Relaxed structures: HfS2 on Mo0.25W0.75S2

In the stack, the two sheets are strained by up to about 3% to share a cell.

The stack (Hf13Mo4S58W12), relaxed in r2SCAN+rVV10:
87
Lattice="12.892 0 0 -6.446 11.1648 0 0 0 23.3374" pbc="T T F"
S 0 1.865 7.018
S 3.223 1.861 7.018
S 6.447 1.865 7.017
S 9.669 1.861 7.019
S -1.609 4.649 7.016
S 1.608 4.649 7.017
S 4.838 4.65 7.017
S 8.053 4.65 7.017
S -3.224 7.447 7.015
S 0 7.443 7.015
S 3.224 7.447 7.016
S 6.446 7.443 7.018
S -4.831 10.233 7.017
S -1.615 10.233 7.014
S 1.616 10.232 7.016
S 4.831 10.232 7.018
Mo 0 0 8.564
Mo 6.448 0 8.559
W -1.606 2.795 8.564
W 1.605 2.794 8.563
W 4.842 2.795 8.563
W 8.052 2.795 8.563
Mo -3.224 5.583 8.56
W -0.001 5.574 8.56
Mo 3.223 5.581 8.562
W 6.445 5.576 8.563
W -4.829 8.379 8.561
W -1.618 8.378 8.557
W 1.618 8.376 8.559
W 4.828 8.377 8.563
W -3.222 11.159 8.561
W 3.224 11.157 8.563
S -0.001 1.865 10.111
S 3.226 1.861 10.106
S 6.449 1.863 10.108
S 9.668 1.86 10.107
S 1.605 4.649 10.107
S 4.837 4.65 10.111
S -1.613 4.653 10.105
S 8.053 4.653 10.109
S -0.002 7.442 10.094
S 3.221 7.442 10.106
S 6.446 7.445 10.106
S -3.224 7.451 10.101
S -4.828 10.236 10.107
S -1.61 10.233 10.099
S 1.616 10.228 10.103
S 4.832 10.231 10.111
S 11.22 0.743 13.435
S 1.795 1.6 13.437
S 5.266 2.463 13.438
S 8.74 3.317 13.437
S -0.677 4.177 13.441
S 2.793 5.036 13.438
S 6.261 5.894 13.436
S -3.16 6.751 13.444
S 0.311 7.614 13.448
S 3.782 8.475 13.438
S 7.25 9.327 13.438
S -2.172 10.188 13.446
S 1.298 11.053 13.442
Hf 0.31 0.17 14.898
Hf 3.781 1.03 14.899
Hf 7.252 1.889 14.899
Hf 10.723 2.746 14.898
Hf 1.302 3.604 14.899
Hf 4.773 4.464 14.899
Hf 8.243 5.323 14.899
Hf -1.178 6.181 14.901
Hf 2.294 7.04 14.9
Hf 5.763 7.899 14.899
Hf -3.658 8.759 14.901
Hf -0.185 9.618 14.901
Hf 3.286 10.476 14.899
S 5.763 0.457 16.36
S 9.236 1.316 16.36
S -0.186 2.171 16.36
S 3.285 3.033 16.36
S 6.756 3.892 16.361
S -2.665 4.749 16.361
S 0.807 5.609 16.359
S 4.276 6.468 16.361
S 7.746 7.327 16.36
S -1.673 8.186 16.361
S 1.8 9.045 16.36
S 5.267 9.905 16.36
S -4.154 10.763 16.36
